Relaxed structures: amorphous Si35B34Al31 oxynitride with 20% N

A learned potential made each cell by melting and quenching, and DFT then relaxed it at 0 K.

A cell of the glass, with its volume free (Al12B14N12O49Si14), relaxed in r2SCAN+rVV10:
101
Lattice="10.6421 0 0 0 10.6421 0 0 0 10.6421" pbc="T T T"
B 2.484 4.946 0.053
B 1.433 7.16 0.101
O 8.388 2.109 0.202
O 8.23 5.96 0.239
N 0.004 7.433 0.447
O 2.378 8.036 0.379
Al 7.401 10.315 0.363
B 7.546 4.795 0.568
Si 9.67 1.293 0.696
O 10.421 4.631 0.662
Si 5.147 8.632 0.657
Si 9.723 6.085 0.903
O 6.728 8.877 0.975
Si 10.375 9.086 1.042
O 0.995 10.135 1.026
N 4.225 10.059 0.974
O 6.352 1.056 1.235
N 3.732 2.19 1.266
O 2.481 4.676 1.4
Al 2.545 9.455 1.364
O 4.598 7.51 1.738
Si 4.792 0.816 1.76
O 7.589 4.29 1.834
Si 2.801 3.287 2.206
O 9.718 1.044 2.283
O 1.404 2.596 2.623
O 9.361 6.032 2.611
N 9.883 8.888 2.632
O 9.884 3.553 2.951
Si 8.606 4.499 3.117
Si 3.976 7.882 3.189
N 2.69 9.023 3.206
O 4.88 0.748 3.37
B 0.323 2.881 3.405
O 3.554 3.806 3.529
Al 10.032 10.477 3.48
Al 9.35 7.55 3.675
O 3.233 6.553 3.76
O 5.51 5.457 4.078
B 6.516 7.92 4.139
N 5.33 8.505 4.094
O 7.687 7.483 4.219
Si 3.882 5.196 4.286
O 1.046 0.161 4.463
N 7.777 4.411 4.552
B 6.384 4.538 4.589
Si 2.331 9.693 4.687
Al 5.262 10.329 4.693
N 0.41 2.534 4.822
O 8.934 10.237 4.781
O 10.581 4.868 5.174
O 10.247 7.276 5.218
B 8.019 0.471 5.266
B 1.019 1.358 5.347
O 8.315 1.774 5.417
O 5.799 3.551 5.44
O 6.733 0.013 5.631
N 3.689 10.141 5.615
B 10.629 3.585 5.701
O 3.421 4.947 5.807
B 0.002 6.042 5.845
Al 7.386 3.008 6.143
O 1.816 8.71 6.103
O 1.562 1.255 6.535
Al 4.387 3.77 6.529
Al 0.332 7.996 6.859
Si 3.346 9.107 6.936
O 10.291 3.355 6.998
O 0.446 6.261 7.091
O 4.062 2.191 7.225
O 4.168 7.774 7.308
O 6.508 1.913 7.481
O 8.084 4.105 7.536
Al 2.805 1.028 7.698
O 6.273 9.181 7.748
Al 6.99 0.13 7.784
O 8.757 0.139 7.792
B 9.417 3.845 7.908
O 5.395 3.998 7.928
B 5.317 2.455 8.13
O 6.427 6.533 8.176
O 10.375 8.801 8.233
O 3.083 10.037 8.2
Si 5.533 7.876 8.286
Al 6.74 4.907 8.562
Si 9.824 10.204 8.815
O 0.516 0.519 8.903
O 9.784 4.031 9.184
O 2.384 1.745 9.359
O 6.9 0.394 9.54
N 5.061 2.147 9.515
B 1.019 1.519 9.654
O 5.017 8.002 9.819
O 3.14 4.071 9.878
O 1.789 5.964 10.149
Si 3.647 2.557 10.227
O 6.87 4.149 10.199
Al 6.688 2.037 10.359
B 10.382 3.648 10.351
N 0.273 2.285 10.598
N 9.339 10.198 10.629

A cell of the glass, with its volume free (Al13B13N12O49Si14), relaxed in r2SCAN+rVV10:
101
Lattice="10.635 0 0 0 10.635 0 0 0 10.635" pbc="T T T"
N 1.223 9.26 0.077
O 6.988 9.27 0.056
O 2.889 2.649 0.236
Si 4.117 1.655 0.502
N 7.574 4.249 0.451
Si 7.829 10.557 0.55
Al 2.929 9.432 0.641
O 0.297 4.257 0.687
O 5.371 7.218 0.712
Si 10.396 8.78 0.75
O 9.381 10.053 0.67
O 3.502 0.349 1.263
O 4.586 4.728 1.326
O 5.307 2.114 1.439
B 1.166 4.244 1.713
B 7.593 4.341 1.744
O 2.078 5.249 1.834
O 7.469 0.508 2.038
O 3.754 8.796 2.072
Si 4.971 7.69 2.169
Si 3.542 5.138 2.513
N 0.075 8.48 2.5
Al 6.139 1.342 2.733
O 1.065 3.301 2.711
O 9.578 5.958 2.847
O 1.442 10.622 2.827
O 4.169 6.551 3.018
O 6.243 8.247 3.025
N 7.801 4.309 3.084
B 0.286 9.829 3.052
Al 3.463 10.372 3.093
Al 1.417 1.709 3.397
O 3.224 1.545 3.51
B 9.125 4.868 3.542
Si 10.418 7.148 3.64
O 5.309 10.577 3.584
O 10.007 10.557 3.755
N 5.732 2.657 4.036
N 3.406 4.265 4.037
Si 6.27 9.362 4.213
Si 4.064 2.696 4.301
Si 6.63 4.048 4.32
N 1.137 6.234 4.329
N 9.762 4.222 4.61
Al 1.012 4.299 4.647
O 3.049 9.413 4.551
O 5.939 5.447 4.665
O 7.642 9.924 4.816
O 9.535 7.719 4.875
O 1.135 2.389 4.962
Si 9.094 0.046 5.103
O 8.707 1.631 5.149
Al 4.323 5.376 5.257
B 1.732 6.895 5.392
O 5.423 8.619 5.43
O 3.33 6.839 5.526
Si 3.832 8.452 5.514
Si 9.045 3.117 5.662
O 7.429 3.74 5.82
O 3.646 2.355 5.891
N 1.19 7.733 6.386
N 9.975 10.123 6.431
O 1.35 4.275 6.508
Al 9.968 8.256 6.492
Al 1.84 2.455 6.605
O 4.816 4.34 6.734
B 4.208 3.014 7.072
O 9.575 3.211 7.149
O 3.349 8.768 7.084
B 1.835 8.63 7.228
Al 6.451 3.774 7.339
B 0.414 10.585 7.287
O 1.009 1.161 7.366
O 5.456 2.294 7.599
Al 0.081 4.368 7.758
O 5.092 10.594 7.778
O 9.046 7.824 7.911
O 3.133 2.956 7.97
N 1.144 9.5 8.096
B 5.134 1.145 8.419
Si 4.412 9.215 8.38
O 5.502 8.085 8.584
O 9.962 5.566 8.703
O 7.413 3.983 8.769
O 0.974 3.664 9.141
Si 9.178 6.866 9.181
B 1.785 9.445 9.402
Al 2.679 3.692 9.508
N 3.257 9.397 9.526
O 4.766 1.347 9.676
O 7.59 6.404 9.657
O 5.621 5.092 9.785
B 7.014 4.989 9.887
O 3.341 5.209 9.937
Al 8.059 2.756 10.02
O 7.551 1.131 10.12
O 9.745 2.631 10.065
Al 6.395 7.791 10.051
B 0.083 3.492 10.224
B 4.518 5.09 10.603
O 9.754 7.519 10.557

A cell of the glass, with its volume free (Al12B14N12O49Si14), relaxed in r2SCAN+rVV10:
101
Lattice="10.7116 0 0 0 10.7116 0 0 0 10.7116" pbc="T T T"
N 2.042 1.37 0.047
O 10.378 7.316 0.018
Si 5.874 7.275 0.242
N 0.487 9.616 0.185
B 3.209 0.549 0.322
O 7.418 4.538 0.256
O 7.488 7.45 0.311
O 5.121 8.704 0.598
O 2.678 3.832 0.875
O 10.234 1.166 1.009
Si 9.102 2.28 1.131
O 3.044 10.264 1.212
N 5.317 6.139 1.31
Si 0.227 8.343 1.26
O 7.662 1.701 1.57
Al 6.404 4.718 1.65
O 5.267 3.39 1.723
O 1.64 7.64 1.697
O 5.766 10.654 1.791
Si 3.717 3.469 2.093
Al 4.286 9.523 2.122
O 9.495 3.36 2.305
Si 6.96 0.66 2.615
Al 4.273 6.41 2.712
O 8.017 10.147 2.748
N 10.078 8.365 2.784
O 3.274 2.142 2.908
B 2.14 7.791 2.975
O 3.474 4.78 3.146
N 3.539 8.039 3.167
O 7.297 5.229 3.343
B 9.844 3.041 3.579
B 10.672 7.338 3.72
Si 9.176 9.547 3.662
O 4.039 10.395 3.738
O 0.207 2.277 3.876
O 6.561 1.34 3.997
O 1.304 7.527 4.035
B 0.42 0.939 4.069
Si 3.208 1.042 4.105
B 6.534 6.078 4.138
O 5.268 6.355 4.126
O 10.047 0.116 4.181
O 1.678 0.49 4.224
O 10.017 6.301 4.234
O 5.136 3.768 4.55
B 3.993 4.477 4.528
O 9.088 3.56 4.632
Al 8.678 5.386 4.739
Al 4.033 8.9 4.821
O 5.788 8.874 5.003
O 8.506 8.915 5.016
O 7.362 6.665 5.137
Al 5.627 2.227 5.155
O 3.247 4.938 5.523
N 3.907 1.571 5.567
Si 7.131 8.3 5.643
N 2.952 9.176 6.316
O 6.964 2.604 6.43
Al 8.731 3.077 6.357
O 8.701 4.878 6.561
O 0.527 9.913 6.588
B 3.112 1.397 6.756
O 4.852 6.901 6.834
B 1.59 9.124 6.852
O 1.97 2.128 7.038
O 10.13 2.208 7.028
Al 4.019 5.396 7.001
Al 10.111 0.283 7.349
N 7.023 8.379 7.357
B 3.705 9.826 7.403
O 8.438 10.688 7.37
O 5.191 4.24 7.474
O 3.464 0.436 7.69
Si 6.35 3.261 7.885
B 8.457 5.075 7.947
Si 5.49 7.829 7.955
Si 0.766 2.205 8.14
O 2.65 5.917 8.075
B 2.039 7.013 8.069
N 1.354 8.167 8.06
O 4.585 9.174 8.221
Si 7.857 9.534 8.323
N 7.771 3.95 8.556
O 8.965 6.066 8.658
O 5.877 2.059 8.842
N 0.216 0.781 8.917
O 9.168 8.694 8.957
O 1.144 3.384 9.218
O 3.742 2.936 9.373
O 5.575 7.026 9.354
Al 0.177 8.64 9.411
B 4.668 1.915 9.523
O 7.025 10.029 9.59
B 8.025 3.822 10.023
Al 8.777 7.164 9.968
Si 2.374 2.942 10.251
N 4.458 0.808 10.355
O 9.005 2.931 10.364
Si 0.557 0.553 10.596
Al 5.737 10.294 10.689

A cell of the glass, with its volume free (Al13B14N13O49Si14), relaxed in r2SCAN+rVV10:
103
Lattice="10.9622 0 0 0 10.9622 0 0 0 10.9622" pbc="T T T"
O 3.228 7.612 0.251
B 10.243 4.356 0.517
O 10.685 3.086 0.713
O 6.983 8.927 0.728
Al 2.024 8.952 0.745
O 2.57 2.151 0.816
Al 7.843 3.494 0.935
Si 4.662 6.961 1.039
O 0.354 8.752 1.136
Al 1.858 0.58 1.184
O 9.117 4.774 1.208
Si 10.264 9.996 1.21
N 0.025 0.546 1.554
O 6.584 4.369 1.635
O 4.241 5.553 1.705
N 8.505 2.025 1.896
Si 10.26 2.022 1.923
Si 7.76 8.693 2.146
O 4.836 8.062 2.179
O 9.014 9.727 2.238
O 2.45 9.989 2.164
O 4.528 2.882 2.261
Si 5.159 4.333 2.33
O 8.265 7.206 2.446
O 1.846 4.096 2.678
Al 2.898 2.71 2.756
Al 8.997 5.696 2.761
O 2.297 1.09 3.025
B 7.854 1.536 2.952
O 10.674 2.798 3.305
B 5.356 8.648 3.302
O 6.662 9.07 3.332
B 2.114 10.711 3.348
O 10.609 5.527 3.388
Si 0.551 4.215 3.612
O 8.091 4.756 3.93
N 7.208 1.12 4.007
N 5.282 4.633 4.043
O 4.53 8.778 4.36
O 1.574 10.306 4.471
N 3.302 3.084 4.754
Si 6.796 4.747 4.816
B 7.221 0.32 5.041
B 4.276 4.17 4.956
N 1.017 4.199 5.297
B 2.044 3.282 5.529
O 4.125 0.087 5.566
O 6.768 6.251 5.603
Si 4.128 9.436 5.778
Al 3.749 1.679 5.986
B 7.692 7.028 5.973
O 6.794 3.689 6.062
O 10.649 9.172 6.065
Al 1.315 9.821 6.123
O 7.226 10.618 6.104
O 4.382 4.579 6.296
B 9.989 8.067 6.314
N 8.5 7.964 6.399
O 2.752 8.827 6.352
O 2.065 2.237 6.544
Al 10.916 5.088 6.485
O 10.765 6.879 6.558
O 10.703 1.67 6.695
O 5.36 9.019 6.817
O 9.544 4.112 6.935
B 1.026 1.288 7.013
Si 5.561 3.807 7.128
O 4.94 2.228 7.259
Al 7.273 9.227 7.284
N 1.48 0.091 7.546
Si 9.856 2.702 7.635
O 0.806 5.372 8.128
Al 0.706 7.175 8.221
B 8.64 0.415 8.254
N 8.551 1.772 8.285
B 5.175 9.341 8.273
N 8.608 10.072 8.304
O 5.972 4.551 8.448
N 4.319 10.392 8.63
Al 4.964 1.119 8.772
O 10.558 8.322 8.75
O 10.903 2.997 8.856
N 6.279 8.715 8.87
Al 2.603 10.871 9.002
O 2.011 7.757 9.213
O 3.696 6.088 9.343
O 3.349 1.64 9.393
B 7.595 2.201 9.392
Si 0.693 4.312 9.387
O 6.463 1.477 9.486
Si 9.345 9.02 9.481
Al 5.14 5.212 9.834
B 3.007 7.092 9.824
O 2.121 3.928 9.907
O 8.395 7.768 9.926
O 7.976 3.183 10.214
Si 6.813 8.01 10.322
Si 3.205 2.886 10.473
O 10.801 5.132 10.508
O 4.575 3.692 10.552
O 9.639 10.067 10.664
O 2.117 10.443 10.675
N 5.846 6.678 10.822

A cell of the glass, with its volume free (Al12B14N12O49Si14), relaxed in r2SCAN+rVV10:
101
Lattice="10.4853 0 0 0 10.4853 0 0 0 10.4853" pbc="T T T"
B 1.726 7.685 0.071
N 1.925 10.435 0.066
O 4.193 0.813 0.187
Al 9.625 7.844 0.439
N 9.294 9.659 0.406
O 8.25 4.435 0.464
Al 8.146 2.765 1.018
N 1.499 3.077 0.97
Si 3.137 3.571 1.093
O 6.722 8.963 1.113
B 2.208 9.607 1.212
O 5.089 7.208 1.291
O 1.507 8.408 1.275
O 7.327 0.921 1.443
O 3.61 5.044 1.531
B 6.347 7.743 1.513
Si 8.027 9.924 1.496
O 9.89 6.938 1.837
Si 4.103 0.894 1.865
O 9.583 2.414 2.038
O 3.661 2.444 2.118
O 7.278 6.997 2.182
N 3.167 9.969 2.234
B 6.504 1.642 2.344
O 6.802 2.938 2.252
Si 0.548 2.989 2.43
Al 4.349 6.174 2.589
N 0.645 4.621 2.871
Si 10.06 5.904 3.01
O 8.459 9.739 3.014
N 5.404 0.958 3.052
B 7.268 6.029 3.119
B 3.35 9.201 3.436
O 3.722 7.823 3.469
O 1.335 2.037 3.593
N 8.472 5.475 3.612
O 5.948 5.691 3.622
O 3.315 5.746 4.098
Al 1.612 5.106 4.322
N 0.52 6.65 4.375
O 5.142 3.358 4.464
Si 5.144 1.733 4.629
B 8.513 4.466 4.65
B 3.408 7.014 4.635
B 0.35 7.944 4.578
O 0.158 9.195 4.632
Al 9.056 9.995 4.566
O 3.117 9.704 4.656
O 9.646 3.818 4.946
Si 5.868 4.655 5.029
Si 2.11 2.205 5.087
O 8.843 1.167 5.322
O 1.975 3.795 5.327
O 7.383 4.229 5.387
O 6.449 1.247 5.482
N 3.7 1.568 5.589
O 8.029 9.21 5.683
Al 10.023 2.447 5.892
N 3.299 7.39 5.963
B 7.637 1.101 6.092
N 1.048 1.478 6.21
O 5.249 5.443 6.242
Si 3.284 9.086 6.173
B 8.191 8.463 6.794
O 4.722 9.527 6.802
O 1.958 9.475 7.01
Al 4.206 6.371 7.227
Si 3.885 1.873 7.343
O 9.406 8.084 7.269
O 3.316 3.387 7.422
O 7.023 8.07 7.43
Si 1.412 0.459 7.506
O 7.839 1.025 7.455
O 9.507 3.088 7.492
O 10.158 5.396 7.689
B 9.224 4.446 7.834
O 5.353 1.94 7.921
Si 5.715 8.858 7.951
O 10.469 0.321 8.368
O 7.989 4.682 8.371
Al 9.902 6.935 8.434
N 2.821 0.983 8.451
O 4.793 7.595 8.458
Al 9.16 1.746 8.599
O 3.523 5.544 8.632
Al 6.554 1.119 8.792
Si 2.94 4.041 8.815
O 6.104 9.955 9.024
O 1.358 3.779 9.136
O 7.805 1.959 9.749
Si 7.651 5.399 9.819
O 8.647 6.788 9.772
O 0.55 7.532 9.756
B 3.028 0.607 9.869
O 6.101 5.767 9.91
O 10.356 2.07 9.98
Al 4.521 6.58 10
O 3.751 3.437 10.078
Al 0.151 0.204 10.211
B 0.899 3.002 10.188
O 2.92 7.25 10.298

A cell of the glass, with its volume free (Al13B13N12O49Si14), relaxed in r2SCAN+rVV10:
101
Lattice="10.7584 0 0 0 10.7584 0 0 0 10.7584" pbc="T T T"
O 6.9 10.446 0.036
O 7.678 4.329 0.053
O 0.613 0.636 0.581
N 8.014 7.026 0.564
Si 6.125 4.343 0.682
Si 2.138 1.128 0.923
Si 1.856 8.236 0.864
N 5.663 5.963 1.031
O 1.457 6.709 1.01
B 6.619 7.002 1.029
N 2.013 2.839 1.15
O 9.06 10.107 1.253
B 8.89 6.626 1.495
Al 6.347 9.881 1.551
Si 10.593 10.442 1.629
O 6.061 8.137 1.695
O 0.705 9.093 1.679
O 3.247 8.41 1.844
O 6.152 3.48 2.09
Al 4.522 7.086 2.057
O 4.797 10.457 2.181
O 2.33 0.57 2.481
N 9.682 6.229 2.469
Al 0.784 6.339 2.592
Si 2.18 3.474 2.76
O 1.298 4.743 2.758
Al 3.2 9.824 3.031
O 10.332 0.454 3.08
O 3.755 3.731 3.089
O 7.001 10.632 3.136
Si 5.233 3.205 3.371
O 8.21 4.572 3.567
B 9.329 5.312 3.574
O 4.108 6.437 3.57
Si 5.43 0.137 3.659
O 1.366 7.494 3.727
O 5.183 1.687 3.857
Al 8.638 0.329 3.994
Al 1.069 0.785 4.087
O 1.696 2.543 4.087
O 1.733 9.788 4.211
B 1.117 8.543 4.511
O 10.201 5.282 4.632
O 8.796 9.466 4.574
N 4.35 9.981 4.567
O 8.198 1.854 4.686
O 5.926 3.798 4.796
Al 7.782 3.5 4.859
Si 3.476 6.255 5.049
O 2.263 5.226 5.267
O 0.169 0.968 5.584
O 0.285 8.498 5.58
Al 1.931 3.572 5.703
O 3.254 7.75 5.659
Si 9.436 8.66 5.793
O 4.67 5.659 6.014
Si 4.118 9.082 5.974
Al 9.619 5.673 6.19
O 8.854 7.206 6.169
Si 4.99 4.103 6.267
N 3.646 3.054 6.38
O 8.191 4.534 6.389
B 10.717 1.797 6.64
O 5.531 8.891 6.682
N 0.466 3.132 6.821
O 2.454 1.061 7.071
O 9.264 9.562 7.105
B 3.55 1.928 7.259
O 3.047 9.532 7.31
N 6.105 4.012 7.531
B 7.346 4.655 7.49
B 2.112 10.568 7.467
O 9.977 1.283 7.736
O 10.564 5.439 7.723
O 1.453 7.069 8.137
O 0.956 10.168 8.055
Si 10.101 10.463 8.096
Al 5.693 8.148 8.203
Si 0.045 3.836 8.348
N 4.405 1.66 8.398
B 0.248 6.652 8.46
O 7.831 5.441 8.667
Al 2.673 8.154 8.681
Al 5.793 2.777 8.886
O 4.271 7.589 8.88
O 7.194 8.165 8.891
O 7.334 1.982 8.974
N 9.249 3.518 9.105
O 10.075 7.152 9.291
B 3.824 1.139 9.518
B 8.534 2.28 9.52
Al 8.367 7.139 9.466
O 9.396 10.094 9.497
N 1.199 3.836 9.566
B 8.306 4.439 9.611
O 2.134 8.805 10.186
O 5.269 3.545 10.36
Si 8.464 0.004 10.627
N 3.268 0.67 10.577
O 8.919 1.566 10.623
B 1.567 3.465 10.744
